Relaxed crystal structures

BiSbTe3 (R3m), relaxed in r2SCAN+D3:
{"group": "R3m", "cell": {"a": 4.335, "c": 31.246}, "sites": [["Bi", "3a", 0, 0, 0], ["Sb", "3a", 0, 0, 0.2047], ["Te", "3a", 0, 0, 0.3892], ["Te", "3a", 0, 0, 0.6006], ["Te", "3a", 0, 0, 0.8182]]}

GaTe (R3m), relaxed in r2SCAN+D3:
{"group": "R3m", "cell": {"a": 4.071, "c": 25.417}, "sites": [["Ga", "3a", 0, 0, 0], ["Ga", "3a", 0, 0, 0.0954], ["Te", "3a", 0, 0, 0.6173], ["Te", "3a", 0, 0, 0.8114]]}

NaCu3Te2 (R-3m), relaxed in r2SCAN+D3:
{"group": "R-3m", "cell": {"a": 4.213, "c": 23.335}, "sites": [["Na", "3a", 0, 0, 0], ["Cu", "3b", 0, 0, 0.5], ["Cu", "6c", 0, 0, 0.1334], ["Te", "6c", 0, 0, 0.2472]]}

CdZnTe2 (R3m), relaxed in r2SCAN+D3:
{"group": "R3m", "cell": {"a": 4.445, "c": 21.927}, "sites": [["Cd", "3a", 0, 0, 0], ["Te", "3a", 0, 0, 0.128], ["Zn", "3a", 0, 0, 0.4977], ["Te", "3a", 0, 0, 0.6176]]}

MgCd3Te4 (R3m), relaxed in r2SCAN+D3:
{"group": "R3m", "cell": {"a": 4.595, "c": 44.964}, "sites": [["Mg", "3a", 0, 0, 0], ["Te", "3a", 0, 0, 0.0619], ["Cd", "3a", 0, 0, 0.75], ["Te", "3a", 0, 0, 0.8127], ["Cd", "3a", 0, 0, 0.5005], ["Te", "3a", 0, 0, 0.5633], ["Cd", "3a", 0, 0, 0.2513], ["Te", "3a", 0, 0, 0.3141]]}

AgYTe2 (R3m), relaxed in r2SCAN+D3:
{"group": "R3m", "cell": {"a": 4.406, "c": 22.597}, "sites": [["Y", "3a", 0, 0, 0], ["Ag", "3a", 0, 0, 0.1408], ["Te", "3a", 0, 0, 0.2611], ["Te", "3a", 0, 0, 0.7498]]}

LiAlTe2 (R3m), relaxed in r2SCAN+D3:
{"group": "R3m", "cell": {"a": 4.294, "c": 21.723}, "sites": [["Li", "3a", 0, 0, 0], ["Al", "3a", 0, 0, 0.1841], ["Te", "3a", 0, 0, 0.2986], ["Te", "3a", 0, 0, 0.7961]]}

LiAlTe2 (P3m1), relaxed in r2SCAN+D3:
{"group": "P3m1", "cell": {"a": 4.297, "c": 7.255}, "sites": [["Li", "1a", 0, 0, 0], ["Te", "1c", "2/3", "1/3", 0.3932], ["Al", "1b", "1/3", "2/3", 0.5552], ["Te", "1b", "1/3", "2/3", 0.8979]]}
